Relaxed structures: In0.375Ga0.625As/GaAs0.5625P0.4375 on GaAs(001)

Each layer is strained to the substrate's lattice, and an alloy is one quasirandom cell.

A superlattice of the two layers (As39Ga39In9P9), relaxed in r2SCAN:
96
Lattice="7.9917 0 0 0 7.9917 0 0 0 34.328" pbc="T T T"
Ga 7.982 4.044 0.709
Ga 4.007 4.068 0.679
Ga 3.995 7.908 0.711
In 0.005 7.96 0.803
As 2.009 4.091 2.098
As 5.984 4.089 2.116
As 2.132 7.888 2.259
As 5.864 7.887 2.255
In 2.056 2.043 3.691
In 5.937 2.035 3.697
Ga 2.039 5.939 3.696
Ga 5.953 5.943 3.702
As 0.002 5.98 5.055
As 0.002 1.986 5.228
As 3.995 5.879 5.189
As 3.995 2.104 5.382
In 0 4.03 6.778
Ga 3.996 4.04 6.802
In 0.001 7.935 6.782
In 3.995 7.942 6.792
As 2.097 4.016 8.313
As 5.895 4.015 8.313
As 1.997 7.985 8.432
As 5.994 7.984 8.432
Ga 2.034 2.041 9.773
Ga 5.957 2.042 9.774
Ga 2.033 5.963 9.771
Ga 5.957 5.962 9.772
As 0 2.122 11.139
As 0 5.889 11.096
As 3.994 5.989 11.221
As 3.994 2.005 11.263
Ga 0.004 4.038 12.646
In 7.988 7.976 12.607
Ga 3.991 4.025 12.666
Ga 3.996 7.963 12.657
As 1.991 4.083 14.079
As 5.999 4.084 14.061
As 2.077 7.909 14.133
As 5.912 7.909 14.138
In 2.004 2.008 15.636
In 5.987 2.022 15.625
Ga 2.011 5.99 15.611
Ga 5.978 5.976 15.602
As 7.985 6.002 17.029
As 4 5.981 17.055
As 7.986 1.99 17.247
As 4.001 2.003 17.253
Ga 3.993 4.041 18.545
Ga 0.002 4.053 18.528
Ga 4.038 7.944 18.549
Ga 7.948 7.934 18.563
As 1.998 4.033 19.95
As 5.994 4.032 19.928
As 2.004 7.951 19.934
P 5.986 7.95 19.916
Ga 5.992 1.948 21.235
Ga 1.998 1.991 21.306
Ga 5.956 6.038 21.324
Ga 2.042 5.998 21.394
As 4.021 1.989 22.683
As 7.966 1.987 22.685
P 4.024 6.001 22.703
As 7.97 6.002 22.719
Ga 7.941 0.003 24.113
Ga 4.052 4.043 24.05
Ga 7.934 3.99 24.1
Ga 4.046 7.943 24.062
As 2.012 4.006 25.437
P 5.978 4.006 25.441
As 2.011 7.98 25.435
P 5.979 7.979 25.441
Ga 5.944 1.995 26.735
Ga 2.05 1.989 26.818
Ga 5.992 5.995 26.779
Ga 1.998 6.002 26.859
P 4.022 1.984 28.124
As 7.969 1.989 28.136
P 4.019 6.005 28.129
P 7.968 6 28.14
Ga 4.012 3.992 29.402
Ga 4.05 0.001 29.466
Ga 7.979 4.043 29.481
Ga 7.936 7.942 29.517
As 2.033 4.001 30.826
As 5.96 3.998 30.851
As 2.014 7.986 30.85
P 5.975 7.984 30.87
Ga 2.013 2.006 32.244
Ga 5.977 1.96 32.219
Ga 2.071 5.986 32.248
Ga 5.925 6.026 32.222
As 7.987 5.937 33.534
As 7.985 2.067 33.614
P 4.004 6.001 33.623
As 4.002 1.981 33.681
